Relaxed structures from a DFT study of the reaction Ga(CH3)2* → GaCH3* + CH3* (decomposition of an adsorbed fragment; the group's CH3 moves to a surface Ga atom that is two bonds from its site, and its Ga atom bonds to a surface As atom that is bonded to its site) at a threefold atom at the trench's edge and the dimer atom that it bears (Ga-CH3 and As-Ga(CH3)2) on otherwise clean GaAs(001)-β2(2×4)

They can include metastable forms and reference structures, such as a clean host or a free molecule. Learned potentials proposed many of the starting structures, and made any amorphous part.

A slab (As56C3Ga45H33), relaxed in r2SCAN+rVV10 with the first 56 atoms held:
137
Lattice="15.9741 0 0 0 15.9741 0 0 0 27.5" pbc="T T F"
H 0.833 0 6
H 3.16 0 6
H 7.154 0 6
H 8.82 0 6
H 11.147 0 6
H 15.141 0 6
H 3.16 3.994 6
H 4.827 3.994 6
H 7.154 3.994 6
H 11.147 3.994 6
H 12.814 3.994 6
H 15.141 3.994 6
H 0.833 7.987 6
H 3.16 7.987 6
H 7.154 7.987 6
H 8.82 7.987 6
H 11.147 7.987 6
H 15.141 7.987 6
H 3.16 11.981 6
H 4.827 11.981 6
H 7.154 11.981 6
H 11.147 11.981 6
H 12.814 11.981 6
H 15.141 11.981 6
As 1.997 0 6.994
As 5.99 0 6.994
As 9.984 0 6.994
As 13.977 0 6.994
As 1.997 3.994 6.994
As 5.99 3.994 6.994
As 9.984 3.994 6.994
As 13.977 3.994 6.994
As 1.997 7.987 6.994
As 5.99 7.987 6.994
As 9.984 7.987 6.994
As 13.977 7.987 6.994
As 1.997 11.981 6.994
As 5.99 11.981 6.994
As 9.984 11.981 6.994
As 13.977 11.981 6.994
Ga 1.997 1.997 8.406
Ga 5.99 1.997 8.406
Ga 9.984 1.997 8.406
Ga 13.977 1.997 8.406
Ga 1.997 5.99 8.406
Ga 5.99 5.99 8.406
Ga 9.984 5.99 8.406
Ga 13.977 5.99 8.406
Ga 1.997 9.984 8.406
Ga 5.99 9.984 8.406
Ga 9.984 9.984 8.406
Ga 13.977 9.984 8.406
Ga 1.997 13.977 8.406
Ga 5.99 13.977 8.406
Ga 9.984 13.977 8.406
Ga 13.977 13.977 8.406
As 4.012 2.007 9.806
As 11.972 1.966 9.762
As 0.049 2.075 9.762
As 8.005 2.086 9.807
As 8.003 5.905 9.804
As 4.013 5.98 9.809
As 11.971 9.941 9.763
As 4.007 10.008 9.798
As 8.011 10.047 9.808
As 0.05 10.054 9.765
As 8.004 13.897 9.804
As 4.014 13.974 9.808
As 12.046 5.989 9.916
As 15.957 5.951 9.9
As 15.957 13.939 9.899
As 12.049 13.976 9.902
Ga 8.062 0.005 11.066
Ga 4.055 8 11.134
Ga 8.099 7.966 11.087
Ga 4.078 0.004 11.16
Ga 12.333 0.072 11.224
Ga 15.781 0.105 11.164
Ga 15.767 8.084 11.171
Ga 12.151 3.878 11.302
Ga 4.1 3.989 11.281
Ga 12.276 8.064 11.265
Ga 12.204 11.871 11.262
Ga 15.911 11.905 11.347
Ga 4.097 11.989 11.28
Ga 8.06 11.972 11.334
Ga 15.898 3.921 11.351
Ga 8.08 4.003 11.357
As 6.078 8.057 12.405
As 10.153 15.96 12.415
As 1.951 0.011 12.454
As 6.092 0.009 12.462
As 10.128 7.915 12.484
As 1.95 7.99 12.47
As 14.074 0.732 12.818
As 14.025 3.27 12.816
As 2.093 3.975 12.769
As 6.067 3.982 12.82
As 10.065 4 12.79
As 14.064 8.72 12.822
As 14.032 11.259 12.814
As 2.089 11.983 12.759
As 6.065 12.003 12.824
As 10.092 11.965 12.764
Ga 2.693 1.84 13.831
Ga 9.502 1.847 13.79
Ga 2.663 6.117 13.808
Ga 2.673 9.849 13.814
Ga 9.49 9.824 13.788
Ga 2.678 14.129 13.805
Ga 9.475 14.107 13.79
Ga 6.06 6.221 13.943
Ga 6.094 1.788 14.112
Ga 6.073 9.819 14.076
Ga 6.084 14.188 14.095
Ga 10.116 6.103 14.169
H 12.589 5.935 14.758
C 11.686 6.104 15.348
As 8.004 6.807 15.367
As 4.147 1.242 15.621
As 8.057 1.238 15.597
As 4.166 6.776 15.552
As 4.141 9.273 15.599
As 8.013 9.287 15.59
As 4.135 14.709 15.6
As 8.038 14.704 15.598
H 11.771 7.064 15.86
H 11.598 5.309 16.091
H 6.172 3.817 16.324
C 6.276 4.23 17.328
Ga 6.532 6.162 17.255
H 7.139 3.753 17.797
H 5.381 3.983 17.901
H 5.879 8.485 18.085
C 6.238 7.574 18.563
H 7.18 7.804 19.066
H 5.506 7.251 19.305

A slab (As56C3Ga45H33), relaxed in r2SCAN+rVV10 with the first 56 atoms held:
137
Lattice="15.9741 0 0 0 15.9741 0 0 0 27.5" pbc="T T F"
H 0.833 0 6
H 3.16 0 6
H 7.154 0 6
H 8.82 0 6
H 11.147 0 6
H 15.141 0 6
H 3.16 3.994 6
H 4.827 3.994 6
H 7.154 3.994 6
H 11.147 3.994 6
H 12.814 3.994 6
H 15.141 3.994 6
H 0.833 7.987 6
H 3.16 7.987 6
H 7.154 7.987 6
H 8.82 7.987 6
H 11.147 7.987 6
H 15.141 7.987 6
H 3.16 11.981 6
H 4.827 11.981 6
H 7.154 11.981 6
H 11.147 11.981 6
H 12.814 11.981 6
H 15.141 11.981 6
As 1.997 0 6.994
As 5.99 0 6.994
As 9.984 0 6.994
As 13.977 0 6.994
As 1.997 3.994 6.994
As 5.99 3.994 6.994
As 9.984 3.994 6.994
As 13.977 3.994 6.994
As 1.997 7.987 6.994
As 5.99 7.987 6.994
As 9.984 7.987 6.994
As 13.977 7.987 6.994
As 1.997 11.981 6.994
As 5.99 11.981 6.994
As 9.984 11.981 6.994
As 13.977 11.981 6.994
Ga 1.997 1.997 8.406
Ga 5.99 1.997 8.406
Ga 9.984 1.997 8.406
Ga 13.977 1.997 8.406
Ga 1.997 5.99 8.406
Ga 5.99 5.99 8.406
Ga 9.984 5.99 8.406
Ga 13.977 5.99 8.406
Ga 1.997 9.984 8.406
Ga 5.99 9.984 8.406
Ga 9.984 9.984 8.406
Ga 13.977 9.984 8.406
Ga 1.997 13.977 8.406
Ga 5.99 13.977 8.406
Ga 9.984 13.977 8.406
Ga 13.977 13.977 8.406
As 4.012 2.006 9.806
As 11.973 1.966 9.762
As 0.049 2.076 9.762
As 8.006 2.087 9.807
As 8.004 5.905 9.804
As 4.013 5.979 9.809
As 11.971 9.94 9.763
As 4.007 10.008 9.798
As 8.011 10.046 9.807
As 0.05 10.054 9.765
As 8.004 13.897 9.804
As 4.014 13.974 9.808
As 12.046 5.989 9.916
As 15.957 5.952 9.9
As 15.957 13.939 9.899
As 12.049 13.975 9.902
Ga 8.062 0.005 11.065
Ga 4.054 8 11.133
Ga 8.1 7.965 11.088
Ga 4.078 0.004 11.16
Ga 12.333 0.072 11.223
Ga 15.782 0.105 11.164
Ga 15.767 8.085 11.171
Ga 12.15 3.878 11.303
Ga 4.101 3.989 11.28
Ga 12.276 8.064 11.266
Ga 12.204 11.871 11.261
Ga 15.911 11.906 11.348
Ga 4.097 11.989 11.278
Ga 8.061 11.972 11.333
Ga 15.899 3.922 11.352
Ga 8.08 4.003 11.357
As 6.077 8.058 12.404
As 10.154 15.961 12.413
As 1.951 0.01 12.454
As 6.092 0.01 12.461
As 10.128 7.914 12.487
As 1.951 7.991 12.471
As 14.074 0.732 12.818
As 14.025 3.27 12.816
As 2.094 3.974 12.769
As 6.067 3.982 12.821
As 10.064 4.001 12.792
As 14.064 8.72 12.822
As 14.031 11.258 12.814
As 2.089 11.982 12.758
As 6.065 12.003 12.822
As 10.093 11.964 12.762
Ga 2.693 1.839 13.831
Ga 9.503 1.847 13.79
Ga 2.664 6.116 13.809
Ga 2.675 9.85 13.815
Ga 9.489 9.826 13.788
Ga 2.678 14.128 13.804
Ga 9.477 14.107 13.786
Ga 6.063 6.224 13.941
Ga 6.096 1.787 14.113
Ga 6.073 9.82 14.075
Ga 6.086 14.187 14.093
Ga 10.111 6.105 14.174
H 12.583 5.917 14.76
C 11.683 6.097 15.351
As 8 6.81 15.375
As 4.147 1.24 15.62
As 8.059 1.233 15.598
As 4.166 6.78 15.553
As 4.142 9.276 15.6
As 8.012 9.292 15.59
As 4.136 14.708 15.598
As 8.04 14.7 15.595
H 11.779 7.058 15.859
H 11.588 5.307 16.096
H 6.128 3.824 16.311
Ga 6.498 6.164 17.245
C 6.276 4.227 17.313
H 7.17 3.761 17.732
H 5.416 3.955 17.927
H 6.04 8.532 18.099
C 6.206 7.563 18.568
H 5.347 7.315 19.193
H 7.095 7.639 19.2

A slab (As56C3Ga45H33), relaxed in r2SCAN+rVV10 with the first 56 atoms held:
137
Lattice="15.9741 0 0 0 15.9741 0 0 0 27.5" pbc="T T F"
H 0.833 0 6
H 3.16 0 6
H 7.154 0 6
H 8.82 0 6
H 11.147 0 6
H 15.141 0 6
H 3.16 3.994 6
H 4.827 3.994 6
H 7.154 3.994 6
H 11.147 3.994 6
H 12.814 3.994 6
H 15.141 3.994 6
H 0.833 7.987 6
H 3.16 7.987 6
H 7.154 7.987 6
H 8.82 7.987 6
H 11.147 7.987 6
H 15.141 7.987 6
H 3.16 11.981 6
H 4.827 11.981 6
H 7.154 11.981 6
H 11.147 11.981 6
H 12.814 11.981 6
H 15.141 11.981 6
As 1.997 0 6.994
As 5.99 0 6.994
As 9.984 0 6.994
As 13.977 0 6.994
As 1.997 3.994 6.994
As 5.99 3.994 6.994
As 9.984 3.994 6.994
As 13.977 3.994 6.994
As 1.997 7.987 6.994
As 5.99 7.987 6.994
As 9.984 7.987 6.994
As 13.977 7.987 6.994
As 1.997 11.981 6.994
As 5.99 11.981 6.994
As 9.984 11.981 6.994
As 13.977 11.981 6.994
Ga 1.997 1.997 8.406
Ga 5.99 1.997 8.406
Ga 9.984 1.997 8.406
Ga 13.977 1.997 8.406
Ga 1.997 5.99 8.406
Ga 5.99 5.99 8.406
Ga 9.984 5.99 8.406
Ga 13.977 5.99 8.406
Ga 1.997 9.984 8.406
Ga 5.99 9.984 8.406
Ga 9.984 9.984 8.406
Ga 13.977 9.984 8.406
Ga 1.997 13.977 8.406
Ga 5.99 13.977 8.406
Ga 9.984 13.977 8.406
Ga 13.977 13.977 8.406
As 11.964 9.953 9.739
As 4.015 2.015 9.812
As 11.978 1.97 9.755
As 0.049 2.075 9.762
As 8.005 2.094 9.805
As 8.006 5.919 9.807
As 4.014 5.981 9.818
As 4.012 9.991 9.816
As 8.004 10.049 9.8
As 0.04 10.059 9.795
As 8.005 13.89 9.806
As 4.013 13.972 9.814
As 12.048 5.946 9.883
As 15.957 5.93 9.91
As 15.953 13.943 9.913
As 12.048 14.004 9.88
Ga 8.064 0.007 11.051
Ga 8.103 7.988 11.096
Ga 4.089 0.009 11.161
Ga 12.331 0.086 11.225
Ga 15.789 0.114 11.181
Ga 4.1 7.986 11.171
Ga 12.149 8.019 11.173
Ga 15.9 8.059 11.173
Ga 12.049 11.916 11.215
Ga 12.138 3.861 11.318
Ga 4.131 3.996 11.305
Ga 4.117 11.984 11.282
Ga 8.068 11.957 11.335
Ga 15.918 3.903 11.378
Ga 8.091 4.011 11.36
Ga 0.042 11.921 11.383
As 10.156 0.016 12.396
As 1.963 0.023 12.462
As 6.104 0.008 12.461
As 10.11 7.947 12.455
As 1.993 7.993 12.527
As 6.12 7.968 12.461
As 13.987 8.712 12.653
As 13.945 11.237 12.675
As 14.074 0.729 12.825
As 14.028 3.265 12.826
As 2.11 3.991 12.777
As 10.079 4.026 12.786
As 2.133 11.982 12.817
As 6.084 11.996 12.829
As 10.068 11.957 12.752
As 6.099 4.003 12.851
Ga 2.71 1.858 13.836
Ga 9.515 1.878 13.774
Ga 9.529 14.121 13.755
Ga 2.703 14.16 13.825
Ga 2.729 6.11 13.851
Ga 2.753 9.845 13.865
Ga 6.109 9.796 14.04
Ga 10.376 9.811 14.007
Ga 6.119 1.803 14.098
Ga 6.192 6.196 14.126
Ga 6.113 14.19 14.095
Ga 10.092 6.155 14.158
H 12.651 6.116 14.468
Ga 12.804 9.869 14.659
C 11.801 6.154 15.153
As 8.249 9.159 15.228
As 8.08 1.243 15.582
As 4.174 1.26 15.615
As 4.209 6.718 15.61
As 8.138 6.708 15.577
As 4.238 9.231 15.628
As 4.168 14.727 15.611
As 8.084 14.707 15.57
H 11.853 5.289 15.816
H 11.879 7.058 15.764
H 14.969 9.965 16.006
C 13.916 9.884 16.273
H 13.76 8.959 16.83
H 13.641 10.727 16.908
H 8.146 10.918 17.043
C 8.124 9.828 17.069
H 7.188 9.485 17.507
H 8.964 9.45 17.646

A slab (As56C3Ga45H33), relaxed in r2SCAN+rVV10 with the first 56 atoms held:
137
Lattice="15.9741 0 0 0 15.9741 0 0 0 27.5" pbc="T T F"
H 0.833 0 6
H 3.16 0 6
H 7.154 0 6
H 8.82 0 6
H 11.147 0 6
H 15.141 0 6
H 3.16 3.994 6
H 4.827 3.994 6
H 7.154 3.994 6
H 11.147 3.994 6
H 12.814 3.994 6
H 15.141 3.994 6
H 0.833 7.987 6
H 3.16 7.987 6
H 7.154 7.987 6
H 8.82 7.987 6
H 11.147 7.987 6
H 15.141 7.987 6
H 3.16 11.981 6
H 4.827 11.981 6
H 7.154 11.981 6
H 11.147 11.981 6
H 12.814 11.981 6
H 15.141 11.981 6
As 1.997 0 6.994
As 5.99 0 6.994
As 9.984 0 6.994
As 13.977 0 6.994
As 1.997 3.994 6.994
As 5.99 3.994 6.994
As 9.984 3.994 6.994
As 13.977 3.994 6.994
As 1.997 7.987 6.994
As 5.99 7.987 6.994
As 9.984 7.987 6.994
As 13.977 7.987 6.994
As 1.997 11.981 6.994
As 5.99 11.981 6.994
As 9.984 11.981 6.994
As 13.977 11.981 6.994
Ga 1.997 1.997 8.406
Ga 5.99 1.997 8.406
Ga 9.984 1.997 8.406
Ga 13.977 1.997 8.406
Ga 1.997 5.99 8.406
Ga 5.99 5.99 8.406
Ga 9.984 5.99 8.406
Ga 13.977 5.99 8.406
Ga 1.997 9.984 8.406
Ga 5.99 9.984 8.406
Ga 9.984 9.984 8.406
Ga 13.977 9.984 8.406
Ga 1.997 13.977 8.406
Ga 5.99 13.977 8.406
Ga 9.984 13.977 8.406
Ga 13.977 13.977 8.406
As 11.978 1.955 9.746
As 4.005 1.995 9.788
As 0.048 2.081 9.758
As 8.003 2.093 9.797
As 8.005 5.922 9.814
As 4.016 5.991 9.813
As 11.965 9.925 9.775
As 4.023 9.976 9.824
As 8.009 10.042 9.819
As 0.048 10.06 9.76
As 8.004 13.904 9.802
As 4.008 13.976 9.798
As 15.954 5.949 9.897
As 12.043 5.995 9.92
As 15.956 13.942 9.897
As 12.053 13.986 9.891
Ga 8.056 0.016 11.058
Ga 8.096 7.976 11.124
Ga 4.071 0.003 11.153
Ga 12.34 0.074 11.222
Ga 15.781 0.11 11.157
Ga 4.077 3.978 11.246
Ga 4.127 7.975 11.202
Ga 15.765 8.086 11.16
Ga 12.234 11.885 11.225
Ga 12.162 3.865 11.268
Ga 12.234 8.056 11.311
Ga 15.913 11.91 11.344
Ga 4.075 11.993 11.255
Ga 8.053 11.979 11.327
Ga 15.902 3.921 11.355
Ga 8.062 4.006 11.353
As 1.949 0.018 12.449
As 10.15 0.018 12.399
As 1.954 7.987 12.444
As 6.086 0.014 12.45
As 10.081 7.882 12.587
As 6.147 7.954 12.552
As 10.097 3.992 12.713
As 10.127 12.065 12.722
As 14.079 0.733 12.816
As 14.02 3.273 12.806
As 2.088 3.991 12.755
As 6.016 3.967 12.77
As 14.066 8.724 12.821
As 14.029 11.265 12.806
As 2.083 11.988 12.756
As 6.037 12.037 12.794
Ga 9.628 9.933 13.713
Ga 2.685 1.859 13.816
Ga 9.499 1.892 13.754
Ga 2.675 6.132 13.805
Ga 2.639 9.841 13.807
Ga 2.667 14.139 13.802
Ga 9.463 14.178 13.796
Ga 5.923 9.867 14.017
Ga 6.072 1.82 14.072
Ga 6.095 6.079 14.127
Ga 6.07 14.214 14.095
Ga 10.004 5.963 14.244
H 12.537 6.2 14.619
C 11.675 6.111 15.285
As 7.968 9.719 15.442
As 4.143 1.26 15.604
As 8.04 1.329 15.563
As 7.982 5.555 15.585
As 4.132 6.733 15.596
As 4.097 9.243 15.607
As 4.125 14.726 15.599
As 8.023 14.796 15.595
H 11.803 5.222 15.905
H 11.653 6.991 15.932
H 8.384 12.127 16.172
Ga 8.142 7.606 16.708
C 8.006 11.243 16.682
H 6.992 11.431 17.032
H 8.65 11.003 17.524
C 8.478 8.049 18.583
H 9.45 8.54 18.679
H 7.715 8.739 18.945
H 8.472 7.151 19.197

A slab (As56C3Ga45H33), relaxed in r2SCAN+rVV10 with the first 56 atoms held:
137
Lattice="15.9741 0 0 0 15.9741 0 0 0 27.5" pbc="T T F"
H 0.833 0 6
H 3.16 0 6
H 7.154 0 6
H 8.82 0 6
H 11.147 0 6
H 15.141 0 6
H 3.16 3.994 6
H 4.827 3.994 6
H 7.154 3.994 6
H 11.147 3.994 6
H 12.814 3.994 6
H 15.141 3.994 6
H 0.833 7.987 6
H 3.16 7.987 6
H 7.154 7.987 6
H 8.82 7.987 6
H 11.147 7.987 6
H 15.141 7.987 6
H 3.16 11.981 6
H 4.827 11.981 6
H 7.154 11.981 6
H 11.147 11.981 6
H 12.814 11.981 6
H 15.141 11.981 6
As 1.997 0 6.994
As 5.99 0 6.994
As 9.984 0 6.994
As 13.977 0 6.994
As 1.997 3.994 6.994
As 5.99 3.994 6.994
As 9.984 3.994 6.994
As 13.977 3.994 6.994
As 1.997 7.987 6.994
As 5.99 7.987 6.994
As 9.984 7.987 6.994
As 13.977 7.987 6.994
As 1.997 11.981 6.994
As 5.99 11.981 6.994
As 9.984 11.981 6.994
As 13.977 11.981 6.994
Ga 1.997 1.997 8.406
Ga 5.99 1.997 8.406
Ga 9.984 1.997 8.406
Ga 13.977 1.997 8.406
Ga 1.997 5.99 8.406
Ga 5.99 5.99 8.406
Ga 9.984 5.99 8.406
Ga 13.977 5.99 8.406
Ga 1.997 9.984 8.406
Ga 5.99 9.984 8.406
Ga 9.984 9.984 8.406
Ga 13.977 9.984 8.406
Ga 1.997 13.977 8.406
Ga 5.99 13.977 8.406
Ga 9.984 13.977 8.406
Ga 13.977 13.977 8.406
As 11.977 1.956 9.747
As 4.004 1.994 9.789
As 0.047 2.079 9.759
As 8.002 2.093 9.798
As 8.004 5.923 9.814
As 4.016 5.992 9.814
As 11.964 9.927 9.775
As 4.023 9.976 9.826
As 8.008 10.043 9.82
As 0.047 10.061 9.761
As 8.003 13.905 9.803
As 4.009 13.978 9.8
As 15.955 5.949 9.897
As 12.043 5.998 9.918
As 15.956 13.941 9.897
As 12.052 13.988 9.891
Ga 8.054 0.016 11.06
Ga 8.096 7.977 11.127
Ga 4.069 0.004 11.156
Ga 12.339 0.076 11.223
Ga 15.781 0.108 11.159
Ga 4.074 3.978 11.246
Ga 4.127 7.976 11.205
Ga 15.765 8.087 11.157
Ga 12.236 11.888 11.225
Ga 12.163 3.87 11.265
Ga 12.235 8.058 11.312
Ga 15.915 11.911 11.345
Ga 4.078 11.992 11.258
Ga 8.054 11.979 11.329
Ga 15.902 3.921 11.354
Ga 8.062 4.006 11.353
As 10.15 0.019 12.4
As 1.951 7.987 12.443
As 1.946 0.019 12.452
As 6.085 0.019 12.454
As 10.083 7.881 12.589
As 6.148 7.956 12.555
As 10.101 3.995 12.708
As 10.13 12.069 12.721
As 14.076 0.736 12.816
As 14.018 3.274 12.804
As 2.084 3.991 12.754
As 6.014 3.972 12.768
As 14.069 8.725 12.82
As 14.03 11.265 12.805
As 2.084 11.989 12.759
As 6.04 12.038 12.801
Ga 9.627 9.937 13.71
Ga 2.683 1.861 13.818
Ga 9.504 1.897 13.753
Ga 2.669 6.132 13.803
Ga 2.635 9.839 13.808
Ga 2.671 14.139 13.803
Ga 9.468 14.18 13.801
Ga 5.921 9.866 14.027
Ga 6.072 1.827 14.074
Ga 6.095 6.082 14.13
Ga 6.072 14.22 14.098
Ga 10.005 5.96 14.244
H 12.542 6.121 14.624
C 11.675 6.103 15.287
As 7.974 9.716 15.445
As 4.142 1.264 15.603
As 8.043 1.338 15.56
As 7.983 5.552 15.583
As 4.125 6.73 15.594
As 4.089 9.239 15.609
As 4.125 14.73 15.6
As 8.028 14.807 15.596
H 11.683 7.02 15.882
H 11.766 5.248 15.958
H 7.894 12.166 16.117
Ga 8.184 7.604 16.704
C 7.995 11.241 16.681
H 8.927 11.255 17.241
H 7.151 11.139 17.361
C 8.559 7.965 18.589
H 8.696 9.024 18.8
H 9.457 7.418 18.881
H 7.73 7.585 19.189
